Relaxed structures: Zr2PtPd

In Zr2PtPd, a fraction x of the Pd atoms was replaced by Ni. Every composition used one cell of 8 atoms with 2 of these sites, and the atoms and the lattice relaxed.

Zr2PtPd (Pmn21), relaxed in PBEsol (our DFT code):
{"group": "Pmn2_1", "cell": {"a": 4.368, "b": 6.299, "c": 5.399}, "sites": [["Pd", "2a", 0, 0.7008, 0.2973], ["Pt", "2a", 0, 0.2074, 0.4855], ["Zr", "2a", 0, 0.0711, 0.9985], ["Zr", "2a", 0, 0.5757, 0.7827]]}

Zr2PtPd (Pmn21), relaxed in N12 (VASP):
{"group": "Pmn2_1", "cell": {"a": 4.381, "b": 6.234, "c": 5.462}, "sites": [["Pd", "2a", 0, 0.6994, 0.2939], ["Pt", "2a", 0, 0.2072, 0.4901], ["Zr", "2a", 0, 0.0739, 0.0007], ["Zr", "2a", 0, 0.5802, 0.7794]]}

Zr2PtPd (Pmn21), relaxed in HSE06 (our DFT code):
{"group": "Pmn2_1", "cell": {"a": 4.443, "b": 6.32, "c": 5.387}, "sites": [["Pd", "2a", 0, 0.7012, 0.2996], ["Pt", "2a", 0, 0.2096, 0.4841], ["Zr", "2a", 0, 0.0668, 0.9904], ["Zr", "2a", 0, 0.5739, 0.7899]]}

Zr4Pt2NiPd (Pm), relaxed in PBEsol (our DFT code):
{"group": "Pm", "cell": {"a": 5.352, "b": 4.289, "c": 6.293, "beta": 90.1}, "sites": [["Ni", "1a", 0.2917, 0, 0.2949], ["Pd", "1b", 0.8016, 0.5, 0.7014], ["Pt", "1a", 0.4865, 0, 0.7967], ["Pt", "1b", 0.9922, 0.5, 0.2117], ["Zr", "1a", 0.0041, 0, 0.9334], ["Zr", "1a", 0.7691, 0, 0.4184], ["Zr", "1b", 0.2888, 0.5, 0.5658], ["Zr", "1b", 0.4939, 0.5, 0.0776]]}

Zr4Pt2NiPd (Pm), relaxed in N12 (VASP):
{"group": "Pm", "cell": {"a": 5.382, "b": 4.3, "c": 6.272, "beta": 90.53}, "sites": [["Ni", "1a", 0.2892, 0, 0.2975], ["Pd", "1b", 0.7989, 0.5, 0.7015], ["Pt", "1a", 0.491, 0, 0.7949], ["Pt", "1b", 0.996, 0.5, 0.2117], ["Zr", "1a", 0.0064, 0, 0.932], ["Zr", "1a", 0.7679, 0, 0.4157], ["Zr", "1b", 0.2847, 0.5, 0.5693], ["Zr", "1b", 0.4938, 0.5, 0.0773]]}

Zr4Pt2NiPd (Pm), relaxed in HSE06 (our DFT code):
{"group": "Pm", "cell": {"a": 5.35, "b": 4.355, "c": 6.312, "beta": 90.53}, "sites": [["Ni", "1a", 0.293, 0, 0.2975], ["Pd", "1b", 0.8033, 0.5, 0.7016], ["Pt", "1a", 0.4867, 0, 0.7943], ["Pt", "1b", 0.9892, 0.5, 0.2132], ["Zr", "1a", 0.7739, 0, 0.4198], ["Zr", "1a", 0.9997, 0, 0.937], ["Zr", "1b", 0.2949, 0.5, 0.5642], ["Zr", "1b", 0.4873, 0.5, 0.0724]]}

Zr2PtNi (Pmn21), relaxed in PBEsol (our DFT code):
{"group": "Pmn2_1", "cell": {"a": 4.208, "b": 6.286, "c": 5.3}, "sites": [["Ni", "2a", 0, 0.7035, 0.2941], ["Pt", "2a", 0, 0.2078, 0.4934], ["Zr", "2a", 0, 0.0749, 0.9991], ["Zr", "2a", 0, 0.5711, 0.7774]]}

Zr2PtNi (Pmn21), relaxed in HSE06 (our DFT code):
{"group": "Pmn2_1", "cell": {"a": 4.256, "b": 6.276, "c": 5.338}, "sites": [["Ni", "2a", 0, 0.7016, 0.2954], ["Pt", "2a", 0, 0.2085, 0.4917], ["Zr", "2a", 0, 0.0719, 0.994], ["Zr", "2a", 0, 0.5701, 0.7829]]}
